Relaxed structures from a DFT study of the reaction SiH4(g) → SiH3* + H* (dissociative adsorption) at the two atoms of one dimer (bare Ge and bare Ge) on otherwise H-covered Si(001)-2×1

They can include metastable forms and reference structures, such as a clean host or a free molecule. Learned potentials proposed many of the starting structures, and made any amorphous part.

A slab (Ge2H50Si111), relaxed in r2SCAN+rVV10 with the first 64 atoms held:
163
Lattice="15.3748 0 0 0 15.3748 0 0 0 27.5" pbc="T T F"
H 1.922 0.789 6
H 5.766 0.789 6
H 9.609 0.789 6
H 13.453 0.789 6
H 1.922 3.055 6
H 5.766 3.055 6
H 9.609 3.055 6
H 13.453 3.055 6
H 1.922 4.633 6
H 5.766 4.633 6
H 9.609 4.633 6
H 13.453 4.633 6
H 1.922 6.899 6
H 5.766 6.899 6
H 9.609 6.899 6
H 13.453 6.899 6
H 1.922 8.476 6
H 5.766 8.476 6
H 9.609 8.476 6
H 13.453 8.476 6
H 1.922 10.742 6
H 5.766 10.742 6
H 9.609 10.742 6
H 13.453 10.742 6
H 1.922 12.32 6
H 5.766 12.32 6
H 9.609 12.32 6
H 13.453 12.32 6
H 1.922 14.586 6
H 5.766 14.586 6
H 9.609 14.586 6
H 13.453 14.586 6
Si 1.922 1.922 6.968
Si 5.766 1.922 6.968
Si 9.609 1.922 6.968
Si 13.453 1.922 6.968
Si 1.922 5.766 6.968
Si 5.766 5.766 6.968
Si 9.609 5.766 6.968
Si 13.453 5.766 6.968
Si 1.922 9.609 6.968
Si 5.766 9.609 6.968
Si 9.609 9.609 6.968
Si 13.453 9.609 6.968
Si 1.922 13.453 6.968
Si 5.766 13.453 6.968
Si 9.609 13.453 6.968
Si 13.453 13.453 6.968
Si 0 1.922 8.327
Si 3.844 1.922 8.327
Si 7.687 1.922 8.327
Si 11.531 1.922 8.327
Si 0 5.766 8.327
Si 3.844 5.766 8.327
Si 7.687 5.766 8.327
Si 11.531 5.766 8.327
Si 0 9.609 8.327
Si 3.844 9.609 8.327
Si 7.687 9.609 8.327
Si 11.531 9.609 8.327
Si 0 13.453 8.327
Si 3.844 13.453 8.327
Si 7.687 13.453 8.327
Si 11.531 13.453 8.327
Si 3.877 0 9.685
Si 7.656 0 9.684
Si 11.567 0 9.682
Si 15.344 0 9.682
Si 3.872 3.842 9.682
Si 7.655 3.844 9.684
Si 11.565 3.844 9.685
Si 15.337 3.844 9.685
Si 3.874 7.687 9.683
Si 7.66 7.688 9.684
Si 11.568 7.688 9.686
Si 15.338 7.688 9.685
Si 3.873 11.532 9.682
Si 7.656 11.531 9.684
Si 11.565 11.531 9.685
Si 15.339 11.53 9.686
Si 1.923 -0.001 10.958
Si 9.612 0.002 10.955
Si 1.919 3.843 10.957
Si 9.609 3.843 10.959
Si 1.92 7.688 10.958
Si 9.613 7.689 10.961
Si 1.92 11.53 10.959
Si 9.61 11.532 10.959
Si 5.767 0 11.126
Si 13.457 0 11.123
Si 5.762 3.837 11.119
Si 13.451 3.849 11.131
Si 5.768 7.688 11.118
Si 13.454 7.688 11.134
Si 5.763 11.537 11.12
Si 13.452 11.525 11.131
Si 1.922 1.921 12.274
Si 9.614 1.921 12.273
Si 1.916 5.765 12.272
Si 9.65 5.767 12.28
Si 1.92 9.608 12.277
Si 9.651 9.609 12.282
Si 1.923 13.452 12.274
Si 9.617 13.456 12.271
Si 5.767 1.922 12.53
Si 13.454 1.922 12.523
Si 5.751 5.763 12.511
Si 13.433 5.767 12.54
Si 5.753 9.611 12.515
Si 13.435 9.607 12.54
Si 5.768 13.453 12.529
Si 13.455 13.454 12.523
Si 7.785 5.705 13.733
Si 7.788 9.668 13.738
Si 0.109 1.921 13.767
Si 3.735 1.921 13.768
Si 7.802 1.917 13.768
Si 11.427 1.925 13.766
Si 0.101 5.765 13.763
Si 3.729 5.762 13.765
Si 11.423 5.834 13.817
Si 11.425 9.542 13.818
Si 0.103 9.608 13.764
Si 3.733 9.609 13.774
Si 0.11 13.452 13.767
Si 3.736 13.453 13.768
Si 7.804 13.461 13.762
Si 11.429 13.453 13.765
Ge 8.7 7.683 14.713
Si 0.718 -0.001 14.986
Si 3.126 -0.001 14.988
Si 8.415 0 14.988
Si 10.824 0.001 14.984
Si 0.714 3.845 14.985
Si 3.123 3.842 14.987
Si 8.438 3.829 14.987
Si 10.847 3.861 14.973
Si 0.71 7.686 14.984
Si 3.117 7.683 14.983
Si 0.715 11.528 14.986
Si 3.123 11.533 14.988
Si 10.85 11.516 14.971
Si 8.443 11.553 14.981
Ge 11.111 7.688 15.42
H 0.184 -0.001 16.381
H 3.662 0 16.381
H 11.356 0.001 16.379
H 0.183 3.844 16.38
H 3.662 3.849 16.38
H 11.354 3.833 16.378
H 7.881 3.863 16.372
H 0.183 7.685 16.381
H 3.647 7.673 16.381
H 0.183 11.53 16.381
H 3.659 11.533 16.383
H 7.887 11.539 16.368
H 11.354 11.545 16.378
H 7.876 15.371 16.381
H 7.615 7.488 16.47
H 5.941 9.238 16.591
Si 6.854 8.408 17.407
H 7.854 9.23 18.118
H 6.11 7.522 18.33

A slab (Ge2H50Si111), relaxed in r2SCAN+rVV10 with the first 64 atoms held:
163
Lattice="15.3748 0 0 0 15.3748 0 0 0 27.5" pbc="T T F"
H 1.922 0.789 6
H 5.766 0.789 6
H 9.609 0.789 6
H 13.453 0.789 6
H 1.922 3.055 6
H 5.766 3.055 6
H 9.609 3.055 6
H 13.453 3.055 6
H 1.922 4.633 6
H 5.766 4.633 6
H 9.609 4.633 6
H 13.453 4.633 6
H 1.922 6.899 6
H 5.766 6.899 6
H 9.609 6.899 6
H 13.453 6.899 6
H 1.922 8.476 6
H 5.766 8.476 6
H 9.609 8.476 6
H 13.453 8.476 6
H 1.922 10.742 6
H 5.766 10.742 6
H 9.609 10.742 6
H 13.453 10.742 6
H 1.922 12.32 6
H 5.766 12.32 6
H 9.609 12.32 6
H 13.453 12.32 6
H 1.922 14.586 6
H 5.766 14.586 6
H 9.609 14.586 6
H 13.453 14.586 6
Si 1.922 1.922 6.968
Si 5.766 1.922 6.968
Si 9.609 1.922 6.968
Si 13.453 1.922 6.968
Si 1.922 5.766 6.968
Si 5.766 5.766 6.968
Si 9.609 5.766 6.968
Si 13.453 5.766 6.968
Si 1.922 9.609 6.968
Si 5.766 9.609 6.968
Si 9.609 9.609 6.968
Si 13.453 9.609 6.968
Si 1.922 13.453 6.968
Si 5.766 13.453 6.968
Si 9.609 13.453 6.968
Si 13.453 13.453 6.968
Si 0 1.922 8.327
Si 3.844 1.922 8.327
Si 7.687 1.922 8.327
Si 11.531 1.922 8.327
Si 0 5.766 8.327
Si 3.844 5.766 8.327
Si 7.687 5.766 8.327
Si 11.531 5.766 8.327
Si 0 9.609 8.327
Si 3.844 9.609 8.327
Si 7.687 9.609 8.327
Si 11.531 9.609 8.327
Si 0 13.453 8.327
Si 3.844 13.453 8.327
Si 7.687 13.453 8.327
Si 11.531 13.453 8.327
Si 3.878 0 9.685
Si 7.656 0 9.684
Si 11.568 0 9.682
Si 15.344 0 9.682
Si 3.873 3.843 9.682
Si 7.653 3.843 9.683
Si 11.563 3.845 9.685
Si 15.339 3.844 9.684
Si 3.875 7.687 9.684
Si 7.66 7.688 9.686
Si 11.567 7.688 9.687
Si 15.338 7.688 9.685
Si 3.873 11.532 9.683
Si 7.653 11.531 9.683
Si 11.564 11.53 9.686
Si 15.338 11.531 9.684
Si 1.923 0 10.958
Si 9.613 0.002 10.953
Si 1.92 3.844 10.957
Si 9.605 3.843 10.957
Si 1.92 7.687 10.958
Si 9.613 7.689 10.966
Si 1.919 11.531 10.957
Si 9.606 11.531 10.958
Si 5.768 0.001 11.126
Si 13.457 0 11.122
Si 5.763 3.838 11.121
Si 13.453 3.847 11.128
Si 5.769 7.688 11.121
Si 13.455 7.688 11.135
Si 5.763 11.536 11.121
Si 13.452 11.526 11.13
Si 1.923 1.922 12.273
Si 9.615 1.921 12.271
Si 1.92 5.765 12.273
Si 9.646 5.767 12.285
Si 1.919 9.609 12.273
Si 9.646 9.609 12.291
Si 1.923 13.453 12.274
Si 9.616 13.456 12.267
Si 5.768 1.922 12.53
Si 13.457 1.92 12.522
Si 5.753 5.764 12.516
Si 13.443 5.763 12.535
Si 5.753 9.611 12.518
Si 13.44 9.61 12.54
Si 5.767 13.454 12.528
Si 13.456 13.453 12.522
Si 0.11 1.922 13.766
Si 3.735 1.922 13.767
Si 7.804 1.918 13.766
Si 11.429 1.921 13.762
Si 7.778 5.707 13.758
Si 0.106 5.766 13.764
Si 3.73 5.764 13.769
Si 11.434 5.816 13.805
Si 0.105 9.608 13.765
Si 3.73 9.61 13.769
Si 11.429 9.553 13.819
Si 7.777 9.67 13.763
Si 0.11 13.452 13.766
Si 3.735 13.453 13.767
Si 7.804 13.461 13.758
Si 11.427 13.45 13.761
Ge 8.749 7.686 14.658
Si 0.718 0 14.986
Si 3.126 0 14.987
Si 8.415 -0.001 14.985
Si 0.716 3.845 14.985
Si 3.124 3.842 14.988
Si 8.447 3.822 14.993
Si 10.854 3.853 14.974
Si 0.716 7.687 14.985
Si 3.125 7.687 14.988
Si 0.716 11.529 14.986
Si 3.125 11.533 14.988
Si 10.846 11.522 14.98
Si 8.439 11.562 14.992
Si 10.823 15.373 14.981
Ge 11.117 7.675 15.385
H 0.184 0 16.38
H 3.663 0 16.38
H 11.358 -0.001 16.375
H 0.181 3.844 16.379
H 3.662 3.844 16.381
H 7.896 3.845 16.38
H 11.368 3.83 16.376
H 0.182 7.686 16.379
H 3.663 7.688 16.38
H 0.182 11.53 16.38
H 3.663 11.531 16.38
H 7.874 11.559 16.373
H 11.36 11.561 16.382
H 7.877 15.37 16.378
H 9.015 9.502 17.509
H 11.226 9.448 18.495
Si 9.804 9.094 18.698
H 9.666 7.633 18.898
H 9.277 9.808 19.887
